Relaxed structures from a DFT study of interstitial H at the 1/2⟨110⟩ edge dislocation in Al (Fm-3m)

They can include metastable forms and reference structures, such as a clean host or a free molecule. Learned potentials proposed many of the starting structures, and made any amorphous part.

The defect in the dipole's cell (Al744H), relaxed in PBEsol with the first 508 atoms held:
745
Lattice="44.2214 0 0 0.0733 27.8419 2.4589 0 0 9.8355" pbc="T T T"
Al 5.705 1.381 0.748
Al 17.616 1.38 0.744
Al 8.663 1.494 0.717
Al 11.652 1.538 0.703
Al 14.649 1.497 0.713
Al 41.128 0.952 0.814
Al 23.516 1.069 0.798
Al 44.054 1.094 0.795
Al 2.763 1.239 0.775
Al 20.571 1.227 0.774
Al 29.549 7.71 0.784
Al 32.38 7.662 0.786
Al 35.214 7.672 0.785
Al 38.047 7.735 0.78
Al 26.724 7.805 0.781
Al 40.875 7.838 0.775
Al 23.913 7.932 0.781
Al 43.688 7.966 0.775
Al 2.254 8.104 0.787
Al 21.132 8.079 0.795
Al 18.395 8.247 0.841
Al 4.997 8.258 0.827
Al 7.69 8.405 0.917
Al 15.707 8.394 0.939
Al 10.361 8.413 1.019
Al 13.035 8.398 1.031
Al 7.086 3.719 1.524
Al 16.238 3.718 1.517
Al 10.112 3.793 1.476
Al 13.195 3.79 1.47
Al 39.597 3.172 1.621
Al 25.085 3.265 1.61
Al 42.499 3.298 1.605
Al 1.188 3.435 1.587
Al 22.164 3.411 1.589
Al 4.118 3.578 1.564
Al 19.221 3.568 1.561
Al 30.992 10.008 1.591
Al 33.796 9.988 1.591
Al 36.602 10.023 1.591
Al 28.193 10.083 1.593
Al 39.405 10.11 1.591
Al 25.406 10.202 1.598
Al 42.198 10.234 1.595
Al 0.751 10.38 1.605
Al 22.637 10.352 1.61
Al 3.505 10.539 1.625
Al 19.889 10.521 1.634
Al 0.529 17.454 1.637
Al 3.306 17.599 1.646
Al 20.097 17.596 1.641
Al 6.101 17.719 1.649
Al 17.312 17.719 1.646
Al 8.904 17.8 1.65
Al 11.71 17.828 1.65
Al 14.514 17.8 1.649
Al 6.241 10.697 1.658
Al 17.155 10.689 1.668
Al 8.977 10.79 1.696
Al 11.7 10.8 1.716
Al 14.421 10.78 1.704
Al 11.655 6.036 2.095
Al 8.524 6.027 2.199
Al 14.783 6.018 2.173
Al 5.454 5.922 2.335
Al 17.883 5.912 2.322
Al 32.364 5.342 2.441
Al 29.497 5.393 2.436
Al 35.23 5.352 2.439
Al 38.097 5.42 2.431
Al 26.625 5.492 2.425
Al 40.967 5.527 2.42
Al 23.745 5.62 2.411
Al 43.842 5.652 2.407
Al 2.512 5.784 2.388
Al 20.845 5.761 2.386
Al 40.745 12.508 2.413
Al 24.095 12.63 2.425
Al 43.51 12.657 2.426
Al 2.047 12.819 2.445
Al 21.346 12.799 2.448
Al 1.468 26.739 2.443
Al 22.008 26.727 2.445
Al 4.394 26.88 2.424
Al 19.069 26.879 2.423
Al 7.321 27.003 2.404
Al 16.133 27.007 2.401
Al 4.802 12.976 2.467
Al 18.598 12.964 2.473
Al 7.563 13.094 2.491
Al 10.326 13.146 2.512
Al 13.083 13.143 2.515
Al 15.841 13.085 2.497
Al 1.818 19.867 2.466
Al 4.633 19.992 2.464
Al 18.784 19.995 2.46
Al 7.463 20.091 2.46
Al 10.297 20.148 2.455
Al 13.13 20.15 2.454
Al 15.961 20.096 2.456
Al 42.76 26.595 2.463
Al 22.045 1.147 3.245
Al 1.297 1.166 3.244
Al 4.233 1.311 3.221
Al 19.095 1.305 3.219
Al 7.181 1.444 3.191
Al 16.135 1.446 3.186
Al 10.153 1.526 3.166
Al 13.155 1.528 3.164
Al 30.964 7.679 3.245
Al 33.797 7.66 3.245
Al 36.631 7.697 3.241
Al 28.135 7.753 3.241
Al 39.463 7.782 3.236
Al 25.316 7.866 3.239
Al 42.284 7.9 3.233
Al 0.865 8.034 3.237
Al 22.517 8.003 3.244
Al 42.077 14.936 3.246
Al 42.591 1.023 3.263
Al 3.632 8.179 3.261
Al 19.757 8.16 3.271
Al 6.349 8.34 3.325
Al 17.047 8.333 3.343
Al 0.611 15.098 3.266
Al 22.78 15.08 3.26
Al 20.027 15.244 3.281
Al 3.373 15.255 3.282
Al 6.145 15.385 3.292
Al 17.263 15.379 3.293
Al 8.927 15.467 3.3
Al 11.709 15.494 3.305
Al 14.488 15.464 3.302
Al 0.233 22.114 3.297
Al 3.112 22.243 3.283
Al 20.329 22.245 3.282
Al 5.983 22.359 3.272
Al 8.851 22.444 3.263
Al 14.583 22.448 3.261
Al 17.453 22.364 3.269
Al 11.717 22.477 3.258
Al 9.027 8.428 3.433
Al 11.697 8.394 3.499
Al 14.37 8.41 3.452
Al 11.652 3.796 3.923
Al 2.65 3.506 4.036
Al 20.697 3.488 4.035
Al 17.735 3.647 4
Al 5.596 3.651 4.005
Al 8.59 3.769 3.958
Al 14.726 3.768 3.95
Al 32.394 9.991 4.05
Al 35.199 9.999 4.049
Al 38.005 10.061 4.05
Al 41.047 3.233 4.072
Al 23.627 3.337 4.059
Al 43.952 3.366 4.055
Al 29.592 10.04 4.051
Al 26.798 10.138 4.054
Al 40.803 10.168 4.051
Al 24.019 10.274 4.062
Al 43.587 10.305 4.057
Al 21.261 10.434 4.079
Al 2.13 10.458 4.072
Al 4.874 10.62 4.099
Al 18.521 10.609 4.109
Al 15.787 10.747 4.146
Al 7.609 10.757 4.136
Al 43.371 17.377 4.088
Al 1.915 17.529 4.102
Al 21.483 17.522 4.095
Al 4.702 17.663 4.107
Al 18.706 17.662 4.103
Al 7.502 17.765 4.108
Al 10.307 17.821 4.109
Al 13.113 17.821 4.108
Al 15.914 17.766 4.107
Al 1.567 24.467 4.101
Al 4.472 24.598 4.084
Al 18.979 24.6 4.082
Al 7.372 24.71 4.068
Al 16.072 24.715 4.065
Al 10.271 24.779 4.057
Al 13.17 24.782 4.056
Al 10.341 10.801 4.169
Al 13.059 10.794 4.173
Al 10.096 6.039 4.586
Al 13.213 6.032 4.57
Al 6.968 5.985 4.738
Al 16.353 5.978 4.715
Al 19.376 5.836 4.822
Al 3.973 5.853 4.828
Al 11.724 27.094 4.846
Al 33.797 5.339 4.899
Al 28.062 5.438 4.89
Al 30.931 5.361 4.898
Al 36.663 5.38 4.894
Al 39.532 5.47 4.885
Al 25.187 5.554 4.878
Al 42.403 5.588 4.873
Al 1.063 5.718 4.858
Al 22.299 5.689 4.859
Al 39.358 12.445 4.867
Al 42.129 12.58 4.878
Al 0.669 12.738 4.894
Al 22.72 12.714 4.894
Al 3.424 12.899 4.914
Al 19.973 12.884 4.919
Al 6.181 13.042 4.938
Al 17.221 13.032 4.944
Al 0.419 19.799 4.922
Al 3.223 19.931 4.925
Al 20.191 19.933 4.919
Al 6.047 20.046 4.921
Al 17.374 20.05 4.917
Al 8.88 20.126 4.916
Al 14.546 20.129 4.914
Al 11.713 20.156 4.913
Al 44.226 26.667 4.911
Al 2.931 26.811 4.892
Al 20.538 26.804 4.893
Al 5.857 26.946 4.872
Al 17.601 26.947 4.871
Al 8.787 27.05 4.854
Al 14.664 27.054 4.852
Al 8.945 13.128 4.961
Al 14.462 13.121 4.967
Al 11.705 13.151 4.976
Al 8.663 1.494 5.635
Al 11.652 1.538 5.621
Al 14.649 1.497 5.631
Al 41.128 0.952 5.732
Al 23.516 1.069 5.716
Al 44.054 1.094 5.713
Al 2.763 1.239 5.692
Al 20.571 1.227 5.692
Al 5.705 1.381 5.666
Al 17.616 1.38 5.662
Al 29.549 7.71 5.702
Al 32.38 7.662 5.704
Al 35.214 7.672 5.702
Al 38.047 7.735 5.698
Al 26.724 7.805 5.698
Al 40.875 7.838 5.693
Al 23.913 7.932 5.698
Al 43.688 7.966 5.693
Al 2.254 8.104 5.704
Al 21.132 8.079 5.712
Al 4.997 8.258 5.745
Al 43.454 15.017 5.716
Al 1.99 15.178 5.734
Al 21.405 15.164 5.73
Al 4.758 15.325 5.746
Al 18.647 15.317 5.747
Al 1.674 22.179 5.749
Al 4.548 22.304 5.736
Al 18.89 22.308 5.734
Al 7.418 22.407 5.726
Al 16.018 22.412 5.723
Al 10.284 22.468 5.719
Al 13.15 22.47 5.718
Al 18.395 8.247 5.759
Al 7.69 8.405 5.835
Al 7.536 15.433 5.756
Al 15.876 15.428 5.757
Al 10.318 15.488 5.762
Al 13.099 15.486 5.763
Al 10.361 8.413 5.937
Al 13.035 8.397 5.948
Al 15.707 8.394 5.856
Al 7.086 3.719 6.442
Al 16.238 3.718 6.435
Al 10.112 3.792 6.393
Al 13.195 3.789 6.388
Al 39.597 3.172 6.539
Al 25.085 3.265 6.528
Al 42.499 3.298 6.522
Al 1.188 3.435 6.505
Al 22.164 3.411 6.507
Al 4.118 3.578 6.481
Al 19.221 3.568 6.479
Al 30.992 10.008 6.509
Al 33.796 9.988 6.508
Al 36.602 10.023 6.508
Al 28.193 10.083 6.511
Al 39.405 10.11 6.509
Al 25.406 10.202 6.516
Al 42.198 10.234 6.512
Al 0.751 10.38 6.522
Al 22.637 10.352 6.528
Al 3.505 10.539 6.543
Al 20.435 24.532 6.55
Al 5.922 24.658 6.534
Al 17.525 24.662 6.532
Al 8.822 24.752 6.52
Al 11.72 24.79 6.514
Al 14.621 24.756 6.518
Al 19.889 10.521 6.552
Al 6.241 10.697 6.576
Al 17.155 10.689 6.586
Al 8.977 10.79 6.614
Al 11.7 10.8 6.634
Al 14.421 10.78 6.622
Al 0.529 17.454 6.555
Al 3.306 17.599 6.564
Al 20.097 17.596 6.559
Al 6.101 17.719 6.567
Al 17.312 17.719 6.564
Al 8.904 17.8 6.567
Al 11.71 17.828 6.567
Al 14.514 17.8 6.566
Al 0.112 24.398 6.568
Al 3.02 24.534 6.551
Al 11.655 6.036 7.013
Al 8.525 6.027 7.116
Al 14.782 6.018 7.09
Al 17.883 5.912 7.24
Al 38.097 5.42 7.349
Al 26.625 5.492 7.343
Al 40.967 5.527 7.338
Al 23.745 5.62 7.328
Al 43.842 5.652 7.325
Al 2.512 5.784 7.306
Al 20.845 5.761 7.304
Al 5.454 5.922 7.253
Al 40.745 12.508 7.331
Al 24.095 12.63 7.343
Al 43.51 12.657 7.344
Al 4.394 26.88 7.342
Al 19.069 26.879 7.341
Al 7.321 27.003 7.321
Al 16.133 27.007 7.319
Al 10.255 27.081 7.307
Al 13.195 27.084 7.307
Al 32.364 5.342 7.358
Al 29.497 5.393 7.354
Al 35.23 5.352 7.356
Al 2.047 12.819 7.362
Al 21.346 12.799 7.365
Al 4.802 12.976 7.385
Al 18.598 12.964 7.391
Al 7.563 13.094 7.408
Al 10.326 13.146 7.43
Al 13.083 13.143 7.433
Al 15.841 13.085 7.415
Al 1.818 19.867 7.383
Al 4.633 19.992 7.382
Al 18.784 19.995 7.377
Al 7.463 20.091 7.377
Al 10.297 20.148 7.373
Al 13.13 20.15 7.372
Al 15.961 20.096 7.374
Al 42.76 26.595 7.38
Al 1.468 26.739 7.361
Al 22.008 26.727 7.363
Al 4.233 1.311 8.139
Al 19.095 1.305 8.136
Al 7.181 1.444 8.108
Al 16.135 1.446 8.104
Al 10.153 1.526 8.083
Al 13.154 1.528 8.081
Al 42.591 1.023 8.18
Al 22.045 1.147 8.163
Al 1.297 1.166 8.161
Al 30.964 7.68 8.162
Al 33.797 7.66 8.162
Al 36.631 7.697 8.159
Al 28.135 7.753 8.158
Al 39.463 7.782 8.153
Al 25.316 7.866 8.156
Al 42.284 7.9 8.15
Al 0.865 8.034 8.155
Al 22.518 8.003 8.161
Al 3.632 8.179 8.178
Al 19.757 8.159 8.188
Al 6.349 8.34 8.242
Al 42.077 14.936 8.164
Al 0.611 15.098 8.184
Al 22.78 15.08 8.178
Al 20.027 15.244 8.198
Al 3.373 15.255 8.199
Al 6.145 15.385 8.21
Al 17.263 15.379 8.211
Al 8.927 15.467 8.218
Al 11.709 15.494 8.223
Al 14.488 15.464 8.22
Al 0.233 22.114 8.215
Al 3.112 22.243 8.201
Al 20.329 22.245 8.2
Al 5.983 22.359 8.19
Al 8.851 22.444 8.18
Al 14.583 22.448 8.178
Al 17.453 22.364 8.187
Al 11.717 22.477 8.176
Al 17.047 8.334 8.26
Al 9.026 8.428 8.35
Al 11.697 8.394 8.416
Al 14.37 8.41 8.369
Al 11.652 3.796 8.841
Al 17.735 3.647 8.917
Al 5.597 3.651 8.922
Al 8.59 3.769 8.875
Al 14.726 3.768 8.867
Al 41.047 3.233 8.989
Al 23.627 3.337 8.976
Al 43.952 3.366 8.972
Al 2.649 3.506 8.953
Al 20.697 3.488 8.953
Al 29.592 10.04 8.968
Al 32.394 9.991 8.967
Al 35.199 9.999 8.967
Al 26.798 10.138 8.971
Al 38.005 10.061 8.967
Al 40.803 10.168 8.969
Al 24.019 10.274 8.979
Al 43.587 10.305 8.975
Al 21.261 10.434 8.996
Al 2.13 10.458 8.99
Al 4.874 10.62 9.017
Al 18.522 10.609 9.026
Al 43.371 17.377 9.005
Al 1.915 17.529 9.019
Al 21.483 17.522 9.012
Al 4.702 17.663 9.024
Al 18.706 17.662 9.021
Al 7.502 17.765 9.025
Al 10.307 17.821 9.026
Al 13.113 17.821 9.025
Al 15.914 17.766 9.024
Al 1.567 24.467 9.018
Al 4.472 24.598 9.001
Al 18.979 24.6 8.999
Al 7.372 24.71 8.985
Al 16.072 24.715 8.983
Al 10.271 24.779 8.975
Al 13.17 24.782 8.974
Al 15.787 10.747 9.063
Al 7.609 10.757 9.053
Al 10.341 10.801 9.086
Al 13.059 10.794 9.09
Al 10.095 6.039 9.503
Al 13.213 6.032 9.488
Al 16.352 5.978 9.631
Al 19.376 5.836 9.739
Al 3.973 5.853 9.745
Al 6.968 5.985 9.654
Al 33.797 5.339 9.816
Al 28.062 5.438 9.807
Al 30.931 5.361 9.815
Al 36.663 5.38 9.811
Al 39.532 5.47 9.802
Al 25.187 5.554 9.795
Al 42.403 5.588 9.79
Al 1.063 5.718 9.775
Al 22.299 5.689 9.777
Al 39.358 12.445 9.784
Al 42.129 12.58 9.795
Al 0.669 12.738 9.811
Al 22.72 12.714 9.812
Al 3.424 12.899 9.832
Al 19.973 12.884 9.837
Al 0.419 19.799 9.839
Al 3.223 19.932 9.842
Al 20.191 19.933 9.836
Al 6.047 20.046 9.838
Al 17.374 20.05 9.834
Al 8.88 20.126 9.833
Al 14.546 20.129 9.831
Al 11.713 20.156 9.83
Al 44.226 26.667 9.828
Al 2.931 26.811 9.81
Al 20.538 26.804 9.81
Al 5.857 26.946 9.79
Al 17.601 26.948 9.788
Al 8.787 27.05 9.771
Al 11.724 27.094 9.764
Al 14.664 27.054 9.77
Al 6.181 13.042 9.855
Al 17.221 13.032 9.861
Al 8.945 13.128 9.878
Al 14.462 13.122 9.884
Al 11.705 13.151 9.893
Al 43.454 15.017 10.633
Al 21.405 15.164 10.648
Al 7.418 22.407 10.643
Al 16.018 22.412 10.64
Al 10.284 22.468 10.636
Al 13.15 22.47 10.635
Al 1.99 15.178 10.651
Al 4.758 15.325 10.664
Al 18.647 15.317 10.664
Al 7.536 15.433 10.673
Al 15.876 15.428 10.674
Al 10.318 15.488 10.68
Al 13.099 15.486 10.681
Al 1.674 22.179 10.666
Al 4.548 22.304 10.654
Al 18.89 22.308 10.651
Al 17.525 24.662 11.449
Al 8.822 24.751 11.437
Al 11.72 24.79 11.431
Al 14.621 24.756 11.435
Al 0.112 24.398 11.485
Al 3.02 24.534 11.468
Al 20.435 24.532 11.468
Al 5.922 24.658 11.452
Al 10.255 27.081 12.225
Al 13.195 27.084 12.224
Al 35.268 0.739 0.847
Al 29.392 0.794 0.838
Al 38.201 0.828 0.834
Al 26.455 0.92 0.82
Al 32.331 0.722 0.851
Al 31.079 17.03 1.537
Al 33.793 17.014 1.528
Al 33.798 3.026 1.643
Al 27.996 3.139 1.627
Al 30.9 3.051 1.639
Al 36.696 3.074 1.635
Al 36.523 17.024 1.551
Al 28.341 17.106 1.57
Al 39.257 17.137 1.589
Al 25.609 17.272 1.604
Al 41.995 17.297 1.618
Al 22.864 17.443 1.628
Al 32.458 19.444 2.194
Al 29.782 19.385 2.309
Al 35.136 19.363 2.254
Al 37.803 19.423 2.346
Al 32.405 12.322 2.395
Al 35.187 12.33 2.397
Al 29.626 12.375 2.4
Al 37.969 12.392 2.404
Al 26.854 12.48 2.41
Al 27.098 19.546 2.397
Al 40.5 19.579 2.423
Al 24.369 19.716 2.443
Al 43.25 19.728 2.456
Al 21.592 19.865 2.458
Al 30.884 26.304 2.527
Al 33.877 26.271 2.533
Al 36.87 26.337 2.517
Al 27.906 26.421 2.497
Al 39.822 26.454 2.487
Al 24.952 26.571 2.468
Al 31.039 14.681 3.19
Al 33.796 14.658 3.184
Al 36.557 14.69 3.201
Al 28.279 14.765 3.212
Al 39.321 14.788 3.223
Al 25.526 14.909 3.236
Al 33.799 0.722 3.309
Al 30.861 0.751 3.304
Al 36.736 0.777 3.3
Al 27.924 0.852 3.288
Al 39.666 0.887 3.283
Al 24.986 0.993 3.268
Al 26.138 21.96 3.34
Al 41.556 21.98 3.323
Al 23.215 22.108 3.3
Al 38.584 21.846 3.401
Al 29.151 21.815 3.461
Al 32.332 21.78 3.586
Al 35.508 21.764 3.565
Al 29.71 17.046 4.014
Al 32.438 17.008 3.985
Al 35.157 17.002 3.998
Al 37.891 17.068 4.029
Al 26.975 17.183 4.047
Al 32.349 3.03 4.102
Al 35.247 3.041 4.099
Al 29.449 3.088 4.093
Al 38.146 3.118 4.088
Al 26.542 3.199 4.078
Al 40.625 17.216 4.064
Al 24.238 17.359 4.077
Al 39.936 24.184 4.145
Al 24.823 24.308 4.124
Al 42.875 24.328 4.119
Al 21.893 24.46 4.101
Al 30.798 24.034 4.204
Al 33.908 24.009 4.223
Al 36.959 24.062 4.19
Al 27.784 24.153 4.157
Al 31.124 19.394 4.694
Al 33.794 19.403 4.662
Al 36.467 19.376 4.753
Al 28.444 19.456 4.812
Al 39.145 19.496 4.849
Al 31.015 12.344 4.856
Al 33.795 12.321 4.854
Al 28.239 12.421 4.864
Al 36.578 12.354 4.859
Al 25.473 12.552 4.876
Al 25.741 19.633 4.885
Al 41.868 19.656 4.903
Al 22.986 19.793 4.913
Al 26.429 26.493 4.94
Al 41.292 26.523 4.933
Al 23.479 26.648 4.915
Al 32.379 26.273 4.988
Al 35.377 26.294 4.986
Al 29.393 26.355 4.971
Al 38.348 26.389 4.961
Al 32.418 14.665 5.643
Al 26.455 0.92 5.736
Al 29.659 14.714 5.661
Al 35.176 14.667 5.651
Al 37.94 14.732 5.671
Al 26.902 14.832 5.683
Al 40.7 14.859 5.694
Al 24.154 14.994 5.708
Al 21.769 22.178 5.749
Al 32.33 0.723 5.768
Al 35.268 0.738 5.765
Al 29.393 0.794 5.756
Al 38.202 0.827 5.751
Al 27.634 21.884 5.845
Al 40.083 21.912 5.808
Al 24.67 22.036 5.773
Al 43.01 22.048 5.766
Al 37.039 21.792 5.943
Al 30.752 21.788 5.975
Al 33.897 21.773 6.035
Al 33.797 17.006 6.445
Al 27.996 3.139 6.545
Al 31.076 17.022 6.454
Al 36.522 17.027 6.471
Al 28.343 17.108 6.489
Al 39.257 17.136 6.506
Al 25.61 17.273 6.522
Al 41.995 17.298 6.536
Al 22.864 17.443 6.546
Al 30.899 3.049 6.557
Al 33.798 3.024 6.56
Al 36.697 3.074 6.553
Al 29.284 24.083 6.633
Al 38.449 24.114 6.625
Al 26.301 24.23 6.598
Al 41.409 24.256 6.589
Al 23.356 24.385 6.57
Al 32.345 24.015 6.676
Al 35.436 24.023 6.665
Al 32.458 19.408 7.116
Al 29.788 19.408 7.206
Al 35.128 19.393 7.153
Al 32.405 12.324 7.313
Al 35.186 12.33 7.315
Al 29.627 12.375 7.319
Al 37.969 12.393 7.322
Al 26.855 12.481 7.328
Al 37.8 19.421 7.264
Al 27.103 19.547 7.315
Al 40.498 19.579 7.341
Al 24.371 19.717 7.362
Al 43.249 19.729 7.374
Al 21.593 19.865 7.377
Al 30.883 26.308 7.44
Al 33.878 26.276 7.448
Al 36.868 26.334 7.432
Al 27.907 26.42 7.412
Al 39.821 26.453 7.405
Al 24.953 26.57 7.385
Al 31.039 14.684 8.109
Al 33.796 14.66 8.102
Al 36.557 14.693 8.119
Al 28.28 14.767 8.13
Al 39.321 14.788 8.142
Al 33.799 0.721 8.226
Al 30.862 0.751 8.221
Al 36.738 0.778 8.218
Al 27.922 0.854 8.206
Al 39.666 0.887 8.2
Al 24.985 0.994 8.185
Al 25.527 14.911 8.154
Al 41.555 21.98 8.24
Al 23.216 22.108 8.217
Al 38.589 21.844 8.313
Al 26.137 21.96 8.254
Al 29.184 21.826 8.361
Al 32.32 21.777 8.476
Al 35.447 21.776 8.47
Al 32.439 17.015 8.902
Al 35.158 17.012 8.912
Al 29.708 17.054 8.928
Al 37.89 17.071 8.948
Al 32.349 3.029 9.02
Al 35.247 3.041 9.017
Al 29.448 3.089 9.011
Al 38.147 3.119 9.005
Al 26.541 3.2 8.996
Al 26.976 17.187 8.965
Al 40.625 17.216 8.982
Al 24.239 17.36 8.994
Al 24.822 24.309 9.041
Al 42.875 24.328 9.036
Al 21.893 24.46 9.019
Al 33.921 24.032 9.128
Al 30.777 24.056 9.105
Al 36.957 24.057 9.102
Al 27.781 24.153 9.073
Al 39.937 24.185 9.064
Al 31.122 19.393 9.609
Al 33.792 19.418 9.577
Al 36.46 19.387 9.668
Al 28.45 19.468 9.731
Al 31.015 12.342 9.774
Al 33.796 12.319 9.772
Al 28.24 12.422 9.781
Al 36.577 12.355 9.776
Al 25.473 12.552 9.793
Al 39.142 19.497 9.767
Al 25.744 19.636 9.802
Al 41.868 19.656 9.82
Al 22.986 19.792 9.831
Al 23.479 26.649 9.832
Al 32.377 26.271 9.911
Al 35.383 26.299 9.904
Al 29.387 26.36 9.889
Al 38.348 26.388 9.878
Al 26.429 26.493 9.857
Al 41.294 26.524 9.85
H 32.343 22.285 10.338
Al 29.66 14.719 10.578
Al 32.418 14.666 10.561
Al 35.175 14.671 10.568
Al 37.94 14.73 10.588
Al 26.902 14.831 10.6
Al 40.7 14.858 10.612
Al 24.153 14.994 10.625
Al 40.086 21.913 10.727
Al 24.665 22.037 10.691
Al 43.01 22.048 10.684
Al 21.769 22.178 10.667
Al 37.07 21.799 10.838
Al 27.608 21.889 10.752
Al 30.595 21.753 10.894
Al 34.038 21.743 11.001
Al 38.453 24.119 11.544
Al 26.298 24.233 11.517
Al 41.409 24.257 11.508
Al 23.355 24.386 11.489
Al 32.343 24 11.605
Al 35.441 24.032 11.589
Al 29.288 24.088 11.56
